Relaxed structures: Tl3Ti on amorphous HfO2

The learned potential PET-MAD made the oxide and the electrode by melting and quenching. DFT then relaxed the atoms toward forces of 0.1 eV/Å.

A periodic stack of oxide and electrode (Hf42O84Ti12Tl35), relaxed in r2SCAN:
173
Lattice="10.5 0 0 0 10.5 0 0 0 27.229" pbc="T T T"
O 9.203 0.228 0.147
Hf 2.347 1.911 0.212
O 1.102 5.903 0.41
O 8.072 3.428 0.459
Hf 5.411 7.03 0.5
Hf 6.103 2.877 0.585
Hf 4.915 10.357 0.562
O 3.777 8.635 0.835
O 0.895 8.501 0.903
O 3.602 6.221 0.971
O 6.415 8.847 1.023
O 9.227 5.521 1.196
O 4.257 1.828 1.266
O 8.971 8.303 1.337
O 1.694 0.534 1.595
Hf 9.985 3.644 1.591
Hf 10.161 10.051 1.757
O 1.549 3.116 1.896
O 6.77 6.298 1.857
Hf 3.151 4.531 2.029
Hf 10.46 6.915 2.019
O 5.115 4.076 2.132
O 9.879 1.713 2.344
O 6.71 2.215 2.525
O 4.91 10.363 2.605
Hf 7.377 8.209 2.827
O 8.304 10.172 2.835
O 0.354 5.08 3.094
O 1.812 7.576 3.128
Hf 3.461 8.955 3.13
Hf 1.51 1.567 3.415
Hf 6.704 4.682 3.373
O 5.073 7.868 3.384
Hf 4.967 1.745 3.489
O 8.555 3.721 3.576
O 9.062 7.287 3.647
Hf 8.272 1.461 3.726
O 3.191 2.866 3.7
O 3.201 5.426 3.769
O 0.465 10.191 3.757
O 3.13 0.375 4.212
O 6.771 6.239 4.554
O 0.331 2.431 4.75
O 5.502 3.7 4.66
O 6.433 1.031 4.797
O 7.089 8.749 4.79
Hf 10.326 4.322 4.881
Hf 2.126 6.77 4.995
O 3.281 8.455 5.17
Hf 3.634 4.069 5.404
O 8.878 0.636 5.486
Hf 5.308 7.559 5.533
O 0.402 7.675 5.608
O 1.606 4.837 5.701
Hf 8.423 7.105 5.728
Hf 10.488 9.673 5.667
O 4.003 6.047 6.047
O 9.117 5.287 6.079
O 3.662 2.157 6.245
Hf 7.191 10.171 6.235
Hf 3.416 0.196 6.251
O 5.169 9.621 6.438
O 1.516 10.356 6.643
O 8.85 8.926 6.672
O 6.742 7.26 6.89
Tl 6.191 2.516 8.302
Tl 0.842 2.66 9.028
Tl 9.169 5.619 9.098
Tl 6.127 7.824 9.489
Tl 3.356 0.345 9.636
Tl 7.703 10.476 9.568
Tl 8.606 2.747 10.517
Tl 1.021 7.712 10.604
Tl 2.986 3.938 10.829
Tl 6.318 5.068 10.776
Tl 5.391 1.936 11.404
Tl 0.718 0.514 11.593
Tl 8.725 8.487 12.127
Tl 9.89 5.411 12.239
Tl 3.917 6.729 12.397
Ti 8.022 0.72 12.661
Tl 5.419 9.438 12.748
Ti 7.413 3.349 13.115
Ti 2.897 1.763 13.222
Ti 10.051 2.566 13.236
Ti 4.603 3.991 13.433
Tl 1.891 8.618 13.596
Tl 6.955 6.45 13.655
Tl 1.803 4.326 13.953
Ti 10.202 10.346 14.242
Ti 5.544 1.633 14.305
Ti 9.427 4.527 15.113
Ti 8.416 1.865 15.244
Tl 9.882 7.434 15.2
Tl 4.701 7.554 15.646
Tl 7.444 9.629 15.613
Tl 3.429 10.483 15.627
Tl 0.857 1.969 15.722
Tl 6.433 4.098 15.742
Ti 3.664 2.949 16.054
Tl 2.01 6.075 16.278
Tl 7.517 7.062 17.308
Tl 0.941 9.08 17.429
Tl 5.92 1.398 17.457
Tl 8.688 4.02 17.819
Tl 9.563 0.962 18.043
Tl 4.747 5.121 18.001
Tl 1.355 3.801 18.133
Ti 2.322 1.099 18.167
Ti 10.287 6.343 18.333
Tl 4.895 9.128 18.539
Tl 2.658 7.023 19.275
O 2.415 1.009 20.099
O 9.84 6.536 20.137
O 6.608 4.601 20.3
Hf 7.758 6.197 20.693
O 7.03 7.997 20.691
Hf 0.829 2.22 20.819
O 5.022 10.124 21.084
O 1.25 4.12 21.223
O 9.557 1.899 21.45
O 4.171 2.896 21.735
Hf 3.646 0.814 21.768
Hf 0.521 5.996 21.803
Hf 5.87 4.061 22.038
Hf 6.467 9.201 22.142
O 8.512 9.887 22.233
O 9.04 5.663 22.256
O 6.486 5.943 22.434
O 2.543 6.031 22.445
O 1.866 1.91 22.578
O 7.452 3.182 22.824
O 2.572 9.637 22.753
Hf 2.633 3.918 22.871
Hf 8.446 1.289 22.981
O 0.559 7.7 22.984
O 6.466 0.666 23.077
O 4.838 8.03 23.216
Hf 2.805 7.744 23.543
O 4.531 4.662 23.634
O 0.527 4.745 23.655
O 7.531 8.158 23.722
Hf 9.553 8.854 23.703
O 4.052 0.956 23.83
Hf 8.86 4.47 23.855
O 10.438 0.165 24.071
Hf 6.182 6.843 24.293
O 9.388 2.615 24.368
Hf 2.321 0.196 24.544
O 2.511 3.539 24.839
O 7.217 5.117 24.853
Hf 5.758 0.871 25.009
O 7.993 0.478 25.075
O 2.179 6.338 25.287
O 2.438 8.831 25.294
Hf 4.332 4.49 25.636
O 9.361 8.562 25.614
O 5.452 2.795 25.746
O 9.556 5.203 25.682
O 4.681 6.613 25.736
Hf 9.826 1.31 25.802
Hf 1.042 4.759 25.77
O 5.798 9.519 25.814
O 1.24 0.892 26.09
O 3.676 0.663 26.306
O 7.124 7.23 26.396
Hf 7.806 9.296 26.609
O 0.253 3.026 26.932
Hf 7.92 5.398 26.88
O 5.874 4.881 27.095
Hf 2.286 7.517 27.05
O 6.496 0.96 27.191
O 3.032 3.881 27.158

A periodic stack of oxide and electrode (Hf42O84Ti12Tl35), relaxed in r2SCAN:
173
Lattice="10.5 0 0 0 10.5 0 0 0 26.7015" pbc="T T T"
O 0.433 9.005 0.055
Hf 0.565 4.042 0.166
O 4.461 9.302 0.15
O 5.15 3.684 0.266
O 6.509 5.735 0.448
O 9.021 7.268 0.493
Hf 0.818 0.422 0.609
O 7.056 9.031 0.579
O 9.099 0.339 0.669
O 2.795 7.296 0.742
Hf 4.357 5.631 0.781
Hf 7.436 3.9 1.023
Hf 0.658 7.175 1.025
Hf 3.487 2.685 1.205
O 5.183 1.194 1.299
Hf 7.242 7.303 1.477
O 1.535 3.016 1.77
O 9.359 3.193 1.858
O 0.409 5.358 1.881
O 2.09 9.78 1.92
Hf 3.804 8.796 2.07
O 5.181 7.169 2.207
O 3.884 4.54 2.361
O 0.314 0.685 2.582
Hf 8.877 1.19 2.585
O 7.152 2.519 2.619
O 7.071 5.129 2.824
O 10.43 8.024 2.784
O 3.747 2.141 3.153
O 7.364 0.033 3.275
Hf 5.618 1.295 3.319
Hf 0.38 3.825 3.348
O 7.746 7.675 3.416
O 4.613 9.997 3.408
Hf 0.977 9.551 3.736
O 2.831 8.177 3.82
O 1.787 5.181 4.248
O 9.373 2.463 4.297
Hf 3.468 3.9 4.287
O 9.463 5.024 4.348
Hf 5.986 6.507 4.273
Hf 7.671 3.849 4.439
Hf 9.525 7.017 4.395
O 1.672 2.754 4.612
O 5.625 3.056 4.62
O 9.556 10.346 4.665
O 4.218 5.788 4.859
Hf 7.534 9.444 5.095
O 2.204 10.492 5.066
O 0.673 7.87 5.189
O 5.815 8.308 5.186
Hf 2.421 6.851 5.329
O 5.939 0.459 5.374
O 7.005 5.405 5.47
Hf 4.118 9.602 5.455
O 8.541 7.89 5.822
Hf 9.253 1.37 6.071
Hf 2.198 1.668 6.191
O 7.614 2.607 6.197
O 3.684 3.118 6.253
Hf 5.478 2.107 6.516
O 3.393 8.123 6.497
O 3.949 0.671 6.821
O 0.416 1.691 7.015
O 8.121 10.419 6.957
Tl 5.009 5.541 8.108
Tl 1.203 5.726 8.112
Tl 8.916 7.228 8.335
Ti 8.203 10.126 8.921
Tl 1.274 9.174 9.06
Tl 8.361 4.086 9.181
Tl 6.037 8.269 9.348
Tl 6.004 1.894 9.542
Tl 10.1 1.44 10.307
Tl 3.099 6.766 10.508
Tl 0.62 4.731 10.88
Tl 4.068 10.157 10.903
Tl 5.361 4.542 11.161
Tl 9.208 8.537 11.32
Ti 7.011 10.454 11.439
Tl 2.49 2.442 11.482
Tl 6.245 7.388 12.291
Tl 1.218 9.984 12.285
Tl 8.114 2.583 12.499
Ti 5.274 1.992 12.698
Tl 8.7 5.683 12.81
Ti 0.761 7.023 12.921
Tl 3.445 8.109 13.315
Ti 5.73 9.891 13.745
Ti 0.544 4.45 13.835
Ti 6.282 4.509 13.943
Tl 3.463 4.086 13.997
Tl 10.431 1.558 14.321
Tl 8.633 9.245 14.444
Tl 3.203 0.85 14.529
Ti 1.014 8.973 15.14
Ti 2.183 6.313 15.153
Tl 6.592 1.828 15.339
Tl 6.279 7.027 15.37
Ti 10.108 6.686 15.54
Tl 8.264 4.435 16.021
Tl 3.782 8.911 16.357
Tl 1.179 4.295 16.977
Tl 1.269 0.731 17.217
Tl 4.134 5.498 17.283
Tl 6.541 9.853 17.261
Tl 4.171 2.305 17.643
Ti 1.431 7.615 17.623
Ti 9.607 9.063 17.613
Tl 9.539 6.115 18.444
Tl 6.647 6.862 18.538
Tl 9.201 2.72 19.05
O 9.457 9.673 19.45
O 1.874 7.416 19.488
O 1.615 0.28 20.086
O 4.136 1.995 20.231
O 3.368 5.113 20.221
Hf 0.78 8.975 20.374
Hf 1.518 5.57 20.516
O 7.605 1.385 20.821
O 1.159 3.393 20.823
Hf 2.364 1.742 21.078
Hf 5.013 5.567 21.131
O 7.889 8.049 21.103
Hf 8.25 9.964 21.056
O 6.081 3.765 21.241
O 4.734 7.563 21.189
O 9.095 4.204 21.332
Hf 8.854 6.397 21.431
O 0.196 7.119 21.433
Hf 5.699 1.632 21.46
O 5.981 10.09 21.596
O 2.172 9.003 22.039
O 10.015 9.72 22.059
Hf 4.266 9.141 22.171
O 6.907 5.952 22.322
O 3.791 0.864 22.536
O 1.632 5.173 22.542
Hf 7.564 3.908 22.664
Hf 0.241 3.634 22.775
O 1.443 1.9 22.99
O 4.317 5.542 23.029
O 6.393 2.287 23.298
O 9.265 5.372 23.378
O 9.061 2.67 23.615
Hf 0.728 9.016 23.617
O 4.805 8.401 23.966
Hf 5.905 6.541 24.059
O 2.034 7.283 24.349
Hf 2.871 1.4 24.414
O 3.689 3.31 24.392
Hf 2.599 5.235 24.359
O 6.7 4.639 24.512
O 9.812 7.915 24.499
O 0.989 3.98 24.677
O 2.375 9.88 24.657
O 10.147 10.461 24.807
Hf 5.573 3 25.011
O 7.446 7.355 25.033
O 4.834 1.054 25.141
O 7.582 10.45 25.142
Hf 9.071 6.075 25.212
Hf 8.938 1.563 25.263
O 4.337 6.335 25.479
Hf 3.366 8.255 25.456
Hf 8.876 9.077 25.958
O 0.458 6.028 26.075
O 0.041 2.127 26.312
O 7.181 2.245 26.294
O 8.911 4.408 26.385
Hf 6.003 0.152 26.499
O 2.532 1.41 26.533
O 2.693 4.527 26.639

A periodic stack of oxide and electrode (Hf42O84Ti12Tl35), relaxed in r2SCAN:
173
Lattice="10.5 0 0 0 10.5 0 0 0 27.1124" pbc="T T T"
Hf 8.575 4.167 0.014
Hf 5.847 1.348 0.121
Hf 3.37 8.71 0.13
Hf 8.483 9.069 0.313
O 2.099 10.36 0.486
Hf 5.968 6.446 0.611
O 9.97 7.731 0.663
O 4.632 10.339 0.946
O 2.241 5.087 1.018
O 2.597 2.515 1.064
O 7.321 0.342 1.152
O 10.257 4.767 1.249
O 7.649 5.538 1.343
O 6.943 8.193 1.348
O 1.915 7.643 1.358
O 0.163 1.8 1.495
O 8.277 3.033 1.742
O 4.415 7.834 1.686
O 5.226 2.344 1.776
O 9.539 9.836 1.999
O 4.962 5.441 2.098
Hf 2.995 0.738 2.188
Hf 1.241 3.521 2.305
Hf 8.814 1.204 2.436
Hf 3.143 6.4 2.523
Hf 0.28 8.297 2.606
Hf 5.927 9.527 2.597
Hf 8.703 5.001 3.025
O 1.706 9.884 2.984
Hf 5.216 3.731 3.141
O 9.178 6.986 3.396
O 4.359 0.02 3.534
O 2.944 4.348 3.464
O 1.256 6.516 3.503
O 7.23 0.341 3.645
O 2.083 1.909 3.634
O 10.208 3.681 3.679
O 6.954 4.397 3.842
O 5.751 8.496 4.292
O 3.609 7.079 4.378
O 9.542 1.187 4.46
O 10.479 8.985 4.565
Hf 1.113 0.197 4.769
O 4.718 2.882 4.88
Hf 1.877 6.359 5.373
Hf 9.035 7.591 5.366
O 7.221 6.586 5.471
Hf 4.58 9.69 5.501
Hf 7.796 0.542 5.571
Hf 9.943 3.02 5.636
Hf 2.752 3.283 5.554
Hf 5.179 6.577 5.691
O 2.643 9.973 5.731
O 1.002 4.554 5.884
O 1.167 1.958 5.956
O 7.766 2.748 5.973
O 8.138 9.22 6.044
O 3.435 5.272 6.061
O 5.826 0.652 6.22
Ti 7.774 4.891 6.199
O 0.299 7.081 6.398
O 5.86 4.742 6.694
Hf 5.616 2.744 6.765
O 4.73 8.089 6.751
O 3.707 2.706 7.201
Ti 10.14 5.438 7.228
Tl 9.142 0.935 8.449
Tl 9.834 8.68 8.99
Tl 0.168 3.298 9.053
Tl 3.79 4.865 9.142
Tl 8.043 5.909 9.107
Tl 7.155 2.927 9.746
Tl 0.753 6.152 9.948
Tl 2.122 1.046 10.135
Tl 5.138 0.382 10.312
Tl 5.866 7.829 10.443
Tl 2.826 8.464 10.375
Ti 9.911 1.672 11.518
Ti 9.188 4.3 11.505
Tl 7.867 10.117 11.491
Ti 1.456 3.695 11.727
Ti 8.552 7.189 11.704
Ti 6.457 5.108 11.777
Tl 4.437 2.971 11.919
Tl 0.286 9.276 12.085
Tl 3.573 6.009 12.279
Ti 7.456 2.738 12.949
Tl 0.407 6.067 13.118
Tl 1.905 1.273 13.399
Tl 3.965 9.574 13.454
Tl 6.388 7.415 13.713
Ti 10.15 3.177 13.817
Ti 8.147 5.268 13.882
Ti 5.551 4.584 14.332
Ti 9.206 8.092 14.544
Tl 6.897 10.303 14.504
Tl 2.47 4.267 14.857
Tl 9.712 0.569 15.031
Tl 1.582 8.271 15.118
Tl 4.847 1.897 15.22
Tl 4.18 6.782 15.787
Tl 7.715 3.165 15.937
Tl 10.251 5.384 16.13
Tl 2.151 1.252 16.608
Tl 7.31 6.422 16.756
Tl 4.474 9.65 17.155
Tl 9.88 8.504 17.32
Tl 7.548 0.343 17.897
Tl 10.085 2.567 17.948
Tl 2.056 5.285 18.238
Tl 5.445 4.571 19.006
Hf 0.524 8.836 20.169
O 0.341 6.896 20.477
O 2.486 8.995 20.51
O 2.786 2.892 20.615
O 4.372 0.428 20.823
O 0.627 0.484 20.836
O 8.989 2.664 21.081
O 6.132 3.035 21.133
O 9.31 9.223 21.121
O 7.392 0.304 21.191
O 7.043 5.511 21.199
O 5.86 7.997 21.219
O 4.052 5.504 21.251
Hf 2.461 1.134 21.353
Hf 4.16 9.019 21.628
Hf 9.324 0.849 21.77
Hf 5.807 1.318 21.987
Hf 7.724 3.859 22.054
Hf 3.194 4.008 22.226
Hf 7.576 8.873 22.184
Hf 0.067 6.291 22.301
Hf 5.55 6.185 22.365
O 1.45 4.837 22.792
O 8.852 7.265 22.883
O 2.837 10.225 22.904
O 4.128 2.058 22.958
O 5.665 9.934 23.04
O 1.764 2.271 23.079
O 0.925 7.758 23.184
O 3.889 7.804 23.247
O 9.449 4.71 23.305
O 9.74 1.87 23.537
O 8.374 10.255 23.504
O 6.959 2.396 23.607
O 4.439 4.663 23.734
O 6.892 5.045 23.661
O 6.551 7.565 23.685
Hf 0.44 3.475 24.161
Hf 2.254 8.654 24.225
Hf 3.07 1.133 24.489
Hf 8.155 6.435 24.612
Hf 8.304 1.308 24.896
Hf 5.798 8.98 24.922
O 1.391 10.406 25.023
Hf 5.808 3.958 25.054
O 3.892 9.813 25.361
O 1.82 2.326 25.625
O 1.502 4.788 25.644
O 6.624 0.157 25.69
O 4.447 2.283 25.794
O 7.759 8.093 25.792
O 9.71 2.816 25.871
O 9.582 5.757 25.939
O 2.072 7.63 25.968
O 7.041 5.32 26.084
O 9.37 0.15 26.341
O 7.134 2.711 26.306
O 5.024 7.722 26.328
Hf 2.975 3.816 26.649
O 4.683 4.832 26.568
Hf 0.669 0.989 26.708
Hf 0.782 6.255 27.007
